Crystal record: Fr2Rb4I5Br (C2/m)

Fr2Rb4I5Br was derived from FrRb2Br3 (P-3m1; itself a constructed crystal) by replacing 83.3% of the Br by I in an ordered pattern.

How was it computed?
Our DFT code relaxed the cell in r2SCAN, with our DFT code's soft PAW datasets, plane waves to 500 eV, Gaussian smearing of 0.02 eV. That geometry also served for the hybrid HSE06 (VASP). A copy was also relaxed with PBEsol (our DFT code).

Computing times, on virtual CPUs of a shared AMD EPYC server
Method | k-points | One run
r2SCAN (our DFT code) | 5×5×5 | 3.8 min on 2 CPUs
PBEsol (our DFT code) | 5×5×5 | 94 s on 2 CPUs
r2SCAN+SOC (our DFT code) | 5×5×5 | 1.7 min on 8 CPUs
HSE06 (VASP) | 3×3×3 | not given
DD-RSH-CAM+SOC (our DFT code) | 3×3×3 | 11 min on 16 CPUs
One run is the wall time to compute the 12-atom cell from scratch, at fixed geometry with those k-points, plus any analysis of its bands, orbitals and charges, which differs between methods. One run of DD-RSH-CAM+SOC (our DFT code) leaves out the run for its permittivity.

Spin-orbit coupling is left out of the properties listed below, though the crystal holds I. The formation energy's elemental references include the Br2 molecule and the I2 molecule.

Where are the atoms?
data_Fr2Rb4I5Br
_symmetry_space_group_name_H-M 'C2/m'
_symmetry_Int_Tables_number 12
_cell_length_a 27.718
_cell_length_b 5.277
_cell_length_c 9.151
_cell_angle_alpha 90
_cell_angle_beta 109.24
_cell_angle_gamma 90
loop_
_atom_site_label
_atom_site_fract_x
_atom_site_fract_y
_atom_site_fract_z
I1 0 0 0
Br1 0 0.5 0.5
I2 0.1578 0 0.4931
I3 0.3465 0 0.0153
Rb1 0.0736 0 0.7306
Rb2 0.5766 0 0.2533
Fr1 0.2484 0 0.2432

What is known of its stability?
At 0 K, r2SCAN finds no imaginary vibration at the zone centre. Its r2SCAN energy of mixing from FrRb2Br3 and FrRb2I3 in the P-3m1 structure is +4 meV/atom.

What does the calculation predict?
Band gap (eV): r2SCAN gives 4.24, HSE06 gives 4.65, PBEsol gives 3.64
Formation energy (eV/atom): r2SCAN gives −1.872, PBEsol gives −1.666
Volume per atom (Å³): r2SCAN gives 52.66, PBEsol gives 50.20
Mean static permittivity: r2SCAN gives 5.1, PBEsol gives 5.7

In r2SCAN the gap is direct in this ordered cell; the valence edge is mainly I p. The hybrid DD-RSH-CAM+SOC in our DFT code disagrees on the band gap, giving 6.04 eV.